Relaxed surfaces of ZnTe (P42/mnm)

Miller indices refer to the conventional cell with roughly a = 7.5 Å, c = 4.3 Å. A slab's termination, or an adsorbate's site, needn't be the most stable one. Unless it was free, the lattice is the bulk crystal's, which may come from another functional.

A (001) slab with CO added as an adsorbate (COTe8Zn8), relaxed in r2SCAN+rVV10 with the first 8 atoms held:
18
Lattice="7.3918 0 0 0 7.3918 0 0 0 20.757" pbc="T T F"
Te 5.937 1.454 5.682
Te 1.454 5.937 5.682
Zn 0.999 0.999 6.39
Zn 6.393 6.393 6.39
Zn 5.047 2.345 7.938
Zn 2.345 5.047 7.938
Te 2.346 2.346 8.089
Te 5.045 5.045 8.089
Te 5.932 1.396 10.208
Te 1.519 6.105 10.173
Zn 6.169 6.106 10.211
Zn 1.237 1.398 10.296
Zn 0.775 4.4 12.009
Zn 4.656 2.772 12.06
Te 2.129 2.31 12.573
Te 5.741 5.078 12.603
C 5.508 1.741 13.787
O 5.992 1.358 14.728
